Relaxed structures from a DFT study of H2S adsorbed on θ-TaN(0001), with a full layer of NH in the places of the next N

They can include metastable forms and reference structures, such as a clean host or a free molecule. Learned potentials proposed many of the starting structures, and made any amorphous part.

A slab (H14N48STa48), relaxed in r2SCAN+rVV10 with the first 36 atoms held:
111
Lattice="10.1499 0 0 -5.0749 8.79 0 0 0 28" pbc="T T F"
Ta 0 0 5
Ta 5.075 0 5
Ta 2.537 1.465 5
Ta 7.612 1.465 5
Ta 0 2.93 5
Ta 5.075 2.93 5
Ta -2.537 4.395 5
Ta 2.537 4.395 5
Ta 0 5.86 5
Ta 5.075 5.86 5
Ta -2.537 7.325 5
Ta 2.537 7.325 5
N 3.383 0 6.44
N 8.458 0 6.44
N 0.846 1.465 6.44
N 5.921 1.465 6.44
N -1.692 2.93 6.44
N 3.383 2.93 6.44
N 0.846 4.395 6.44
N 5.921 4.395 6.44
N -1.692 5.86 6.44
N 3.383 5.86 6.44
N -4.229 7.325 6.44
N 0.846 7.325 6.44
Ta 0 0 7.88
Ta 5.075 0 7.88
Ta 2.537 1.465 7.88
Ta 7.612 1.465 7.88
Ta 0 2.93 7.88
Ta 5.075 2.93 7.88
Ta -2.537 4.395 7.88
Ta 2.537 4.395 7.88
Ta 0 5.86 7.88
Ta 5.075 5.86 7.88
Ta -2.537 7.325 7.88
Ta 2.537 7.325 7.88
N 8.458 0 9.313
N 0.845 1.465 9.313
N 5.92 1.464 9.313
N -1.692 2.93 9.314
N 3.383 2.929 9.312
N 0.846 4.394 9.313
N 5.922 4.395 9.313
N -1.692 5.859 9.313
N 3.383 5.86 9.312
N -4.229 7.325 9.313
N 0.845 7.324 9.313
N -1.692 8.789 9.313
Ta 10.149 -0.001 10.77
Ta 2.537 1.463 10.769
Ta 7.611 1.464 10.77
Ta -0.002 2.929 10.77
Ta 5.075 2.928 10.77
Ta 2.538 4.394 10.769
Ta 7.611 4.394 10.774
Ta -0.002 5.858 10.769
Ta 5.075 5.859 10.77
Ta -2.539 7.322 10.77
Ta 2.537 7.324 10.769
Ta -0.001 8.788 10.769
N 8.457 0 12.175
N 0.845 1.465 12.174
N 5.919 1.462 12.174
N 3.383 2.928 12.174
N 8.457 2.93 12.179
N 0.848 4.394 12.174
N 5.921 4.394 12.178
N -1.693 5.858 12.178
N 3.383 5.859 12.174
N -4.231 7.327 12.174
N 0.846 7.323 12.174
N -1.693 8.788 12.174
Ta 10.146 0.003 13.638
Ta 2.536 1.462 13.637
Ta 7.607 1.464 13.637
Ta 0 2.932 13.634
Ta 5.077 2.925 13.633
Ta 2.541 4.393 13.637
Ta 0 5.854 13.633
Ta 5.077 5.861 13.634
Ta -2.543 7.321 13.636
Ta 2.536 7.323 13.637
Ta -0.003 8.783 13.638
Ta 7.61 4.394 13.661
N 3.384 0 14.871
N 8.459 0.001 14.871
N 0.846 1.468 14.87
N 5.918 1.461 14.869
N -1.683 2.918 14.881
N 3.385 2.931 14.869
N 0.851 4.396 14.868
N 5.903 4.395 14.874
N -1.683 5.874 14.877
N 3.384 5.861 14.87
N -4.232 7.331 14.869
N 0.846 7.324 14.869
H 3.388 0.011 15.883
H 0.859 1.471 15.882
H 5.912 1.471 15.881
H -1.601 2.827 15.885
H 3.386 2.937 15.881
H 0.85 4.408 15.88
H 5.791 4.396 15.88
H 3.386 5.865 15.882
H -1.597 5.965 15.881
H -4.232 7.334 15.881
H 0.851 7.327 15.881
H 3.388 8.784 15.883
H 7.6 4.36 16.751
S 7.491 4.598 18.078
H 7.756 3.321 18.392

A slab (H14N48STa48), relaxed in r2SCAN+rVV10 with the first 36 atoms held:
111
Lattice="10.1499 0 0 -5.0749 8.79 0 0 0 28" pbc="T T F"
Ta 0 0 5
Ta 5.075 0 5
Ta 2.537 1.465 5
Ta 7.612 1.465 5
Ta 0 2.93 5
Ta 5.075 2.93 5
Ta -2.537 4.395 5
Ta 2.537 4.395 5
Ta 0 5.86 5
Ta 5.075 5.86 5
Ta -2.537 7.325 5
Ta 2.537 7.325 5
N 3.383 0 6.44
N 8.458 0 6.44
N 0.846 1.465 6.44
N 5.921 1.465 6.44
N -1.692 2.93 6.44
N 3.383 2.93 6.44
N 0.846 4.395 6.44
N 5.921 4.395 6.44
N -1.692 5.86 6.44
N 3.383 5.86 6.44
N -4.229 7.325 6.44
N 0.846 7.325 6.44
Ta 0 0 7.88
Ta 5.075 0 7.88
Ta 2.537 1.465 7.88
Ta 7.612 1.465 7.88
Ta 0 2.93 7.88
Ta 5.075 2.93 7.88
Ta -2.537 4.395 7.88
Ta 2.537 4.395 7.88
Ta 0 5.86 7.88
Ta 5.075 5.86 7.88
Ta -2.537 7.325 7.88
Ta 2.537 7.325 7.88
N 3.383 -0.001 9.312
N 8.458 -0.001 9.312
N 0.845 1.465 9.313
N 5.92 1.464 9.313
N -1.692 2.93 9.313
N 3.383 2.929 9.313
N 0.846 4.394 9.313
N 5.922 4.395 9.313
N -1.692 5.859 9.313
N 3.383 5.859 9.313
N -4.23 7.325 9.312
N 0.845 7.324 9.313
Ta 10.148 -0.001 10.769
Ta 2.537 1.464 10.769
Ta 7.611 1.464 10.769
Ta -0.002 2.93 10.77
Ta 5.075 2.929 10.77
Ta 2.537 4.394 10.77
Ta 7.612 4.394 10.774
Ta -0.002 5.857 10.77
Ta 5.075 5.859 10.77
Ta -2.539 7.323 10.769
Ta 2.536 7.323 10.769
Ta -0.002 8.788 10.769
N 3.382 -0.001 12.174
N 0.845 1.465 12.174
N 5.919 1.462 12.174
N 3.384 2.928 12.174
N 8.457 2.93 12.179
N 0.848 4.394 12.175
N 5.922 4.394 12.179
N -1.693 5.858 12.178
N 3.384 5.86 12.174
N 0.845 7.323 12.175
N 5.919 7.327 12.174
N 3.382 8.789 12.174
Ta 10.145 0.003 13.637
Ta 2.536 1.464 13.637
Ta 7.607 1.463 13.632
Ta -0.001 2.933 13.637
Ta 5.077 2.925 13.635
Ta 2.543 4.393 13.637
Ta -0.001 5.854 13.637
Ta 5.077 5.861 13.635
Ta -2.543 7.323 13.632
Ta 2.536 7.322 13.637
Ta -0.004 8.784 13.637
Ta 7.612 4.393 13.66
N 3.382 0 14.869
N 8.457 0.001 14.869
N 0.846 1.466 14.871
N 5.919 1.461 14.868
N 3.385 2.931 14.871
N 8.464 2.915 14.875
N 0.853 4.396 14.871
N 5.907 4.395 14.882
N -1.685 5.877 14.875
N 3.385 5.861 14.871
N -4.231 7.331 14.868
N 0.846 7.326 14.871
H 3.385 0.006 15.881
H 8.46 0.006 15.881
H 0.853 1.462 15.883
H 5.929 1.466 15.88
H 8.496 2.818 15.881
H 3.384 2.93 15.883
H 0.882 4.402 15.882
H 5.775 4.4 15.885
H 3.384 5.873 15.883
H -1.653 5.985 15.88
H -4.221 7.338 15.88
H 0.853 7.341 15.883
H 7.573 4.402 16.794
H -0.92 4.404 17.774
S -2.223 4.399 18.099

A slab (H14N48STa48), relaxed in rev-vdW-DF2 with the first 36 atoms held:
111
Lattice="10.1844 0 0 -5.0922 8.8199 0 0 0 28.0952" pbc="T T F"
Ta 0 0 5.017
Ta 5.092 0 5.017
Ta 2.546 1.47 5.017
Ta 7.638 1.47 5.017
Ta 0 2.94 5.017
Ta 5.092 2.94 5.017
Ta -2.546 4.41 5.017
Ta 2.546 4.41 5.017
Ta 0 5.88 5.017
Ta 5.092 5.88 5.017
Ta -2.546 7.35 5.017
Ta 2.546 7.35 5.017
N 3.394 0 6.462
N 8.487 0 6.462
N 0.849 1.47 6.462
N 5.941 1.47 6.462
N -1.698 2.94 6.462
N 3.395 2.94 6.462
N 0.849 4.41 6.462
N 5.941 4.41 6.462
N -1.698 5.88 6.462
N 3.394 5.88 6.462
N -4.243 7.35 6.462
N 0.849 7.35 6.462
Ta 0 0 7.907
Ta 5.092 0 7.907
Ta 2.546 1.47 7.907
Ta 7.638 1.47 7.907
Ta 0 2.94 7.907
Ta 5.092 2.94 7.907
Ta -2.546 4.41 7.907
Ta 2.546 4.41 7.907
Ta 0 5.88 7.907
Ta 5.092 5.88 7.907
Ta -2.546 7.35 7.907
Ta 2.546 7.35 7.907
N 3.394 0 9.345
N 8.487 0 9.345
N 0.848 1.47 9.345
N 5.941 1.47 9.344
N -1.698 2.941 9.345
N 3.395 2.94 9.344
N 0.849 4.41 9.344
N 5.942 4.41 9.345
N -1.698 5.879 9.345
N 3.395 5.88 9.345
N 0.849 7.35 9.344
N -4.244 7.35 9.345
Ta -0.001 0 10.806
Ta 2.546 1.469 10.806
Ta 7.637 1.47 10.806
Ta -0.001 2.94 10.806
Ta 5.093 2.939 10.806
Ta -2.547 4.41 10.811
Ta 2.546 4.409 10.806
Ta -0.001 5.879 10.806
Ta 5.093 5.879 10.807
Ta -2.547 7.348 10.807
Ta 2.546 7.349 10.806
Ta -0.001 8.819 10.806
N 3.394 0 12.215
N 8.486 0.001 12.215
N 0.849 1.471 12.214
N 5.94 1.468 12.214
N -1.698 2.942 12.22
N 3.395 2.94 12.214
N 0.851 4.41 12.214
N 5.942 4.41 12.22
N -1.698 5.879 12.219
N 3.396 5.88 12.215
N 0.849 7.35 12.214
N -4.244 7.352 12.215
Ta -0.003 0.003 13.682
Ta 2.545 1.469 13.681
Ta 7.635 1.47 13.68
Ta 0 2.942 13.68
Ta 5.093 2.936 13.677
Ta -2.547 4.411 13.704
Ta 2.55 4.409 13.682
Ta 0.002 5.877 13.677
Ta 5.094 5.882 13.681
Ta -2.55 7.349 13.681
Ta 2.546 7.349 13.681
Ta -0.002 8.816 13.682
N 3.396 0.002 14.922
N 8.487 0.003 14.922
N 0.849 1.473 14.922
N 5.939 1.468 14.919
N -1.691 2.931 14.93
N 3.397 2.941 14.92
N 0.853 4.412 14.919
N 5.925 4.409 14.926
N -1.686 5.896 14.926
N 3.396 5.881 14.922
N -4.245 7.356 14.922
N 0.85 7.35 14.92
H 3.403 0.012 15.943
H 8.486 0.003 15.943
H 0.857 1.479 15.943
H 5.94 1.479 15.941
H -1.635 2.843 15.946
H 3.399 2.944 15.942
H 0.853 4.422 15.941
H 5.821 4.386 15.942
H 3.39 5.885 15.944
H -1.607 5.978 15.941
H -4.248 7.372 15.943
H 0.853 7.354 15.942
H -2.579 4.477 16.858
S -2.599 4.54 18.22
H 6.888 5.699 18.202

A slab (H14N48STa48), relaxed in vdW-DF2 with the first 36 atoms held:
111
Lattice="10.427 0 0 -5.2135 9.03 0 0 0 28.7644" pbc="T T F"
Ta 0 0 5.137
Ta 5.214 0 5.137
Ta 2.606 1.505 5.137
Ta 7.82 1.505 5.137
Ta 0 3.01 5.137
Ta 5.214 3.01 5.137
Ta -2.606 4.515 5.137
Ta 2.606 4.515 5.137
Ta 0 6.02 5.137
Ta 5.213 6.02 5.137
Ta -2.606 7.525 5.137
Ta 2.606 7.525 5.137
N 3.475 0 6.616
N 8.689 0 6.616
N 0.869 1.505 6.616
N 6.083 1.505 6.616
N -1.738 3.01 6.616
N 3.475 3.01 6.616
N 0.869 4.515 6.616
N 6.083 4.515 6.616
N -1.738 6.02 6.616
N 3.475 6.02 6.616
N -4.345 7.525 6.616
N 0.869 7.525 6.616
Ta 0 0 8.095
Ta 5.214 0 8.095
Ta 2.606 1.505 8.095
Ta 7.82 1.505 8.095
Ta 0 3.01 8.095
Ta 5.214 3.01 8.095
Ta -2.606 4.515 8.095
Ta 2.606 4.515 8.095
Ta 0 6.02 8.095
Ta 5.213 6.02 8.095
Ta -2.606 7.525 8.095
Ta 2.606 7.525 8.095
N 3.475 -0.001 9.566
N 8.689 0 9.566
N 0.868 1.505 9.566
N 6.082 1.504 9.566
N -1.738 3.01 9.566
N 3.475 3.009 9.566
N 0.869 4.514 9.566
N 6.083 4.515 9.566
N -1.738 6.019 9.566
N 3.476 6.019 9.566
N -4.345 7.525 9.566
N 0.869 7.525 9.566
Ta 10.426 -0.001 11.065
Ta 2.606 1.504 11.065
Ta 7.819 1.504 11.065
Ta -0.001 3.009 11.065
Ta 5.213 3.009 11.064
Ta 2.607 4.514 11.065
Ta 7.819 4.514 11.067
Ta -0.001 6.019 11.064
Ta 5.213 6.019 11.065
Ta -2.608 7.523 11.065
Ta 2.606 7.524 11.065
Ta -0.001 9.028 11.065
N 8.688 0 12.506
N 0.868 1.505 12.506
N 6.081 1.503 12.505
N -1.739 3.01 12.508
N 3.475 3.009 12.505
N 0.87 4.514 12.505
N 6.082 4.514 12.508
N -1.738 6.019 12.508
N 3.476 6.019 12.507
N -4.346 7.526 12.506
N 0.869 7.524 12.505
N -1.739 9.029 12.507
Ta 10.424 0.002 14.009
Ta 2.605 1.502 14.011
Ta 7.818 1.505 14.01
Ta -0.001 3.01 14.01
Ta 5.213 3.006 14.006
Ta 2.608 4.513 14.01
Ta 7.819 4.515 14.02
Ta 0.001 6.017 14.006
Ta 5.215 6.02 14.011
Ta -2.61 7.522 14.011
Ta 2.607 7.524 14.01
Ta -0.002 9.026 14.01
N 3.476 0 15.261
N 8.689 0.002 15.26
N 0.869 1.506 15.26
N 6.081 1.504 15.258
N -1.735 3.007 15.266
N 3.477 3.01 15.258
N 0.871 4.516 15.258
N 6.074 4.511 15.26
N -1.73 6.026 15.26
N 3.476 6.02 15.261
N -4.347 7.53 15.262
N 0.87 7.525 15.258
H 3.483 0.006 16.278
H 8.689 0.002 16.277
H 0.874 1.51 16.277
H 6.077 1.508 16.275
H -1.709 2.967 16.282
H 3.481 3.014 16.275
H 0.875 4.524 16.275
H 6.025 4.49 16.274
H 3.473 6.02 16.278
H -1.683 6.063 16.274
H 0.869 7.526 16.275
H -4.362 7.564 16.279
H -2.58 4.496 17.756
H 6.866 6.155 17.964
S -3.024 5.236 18.795
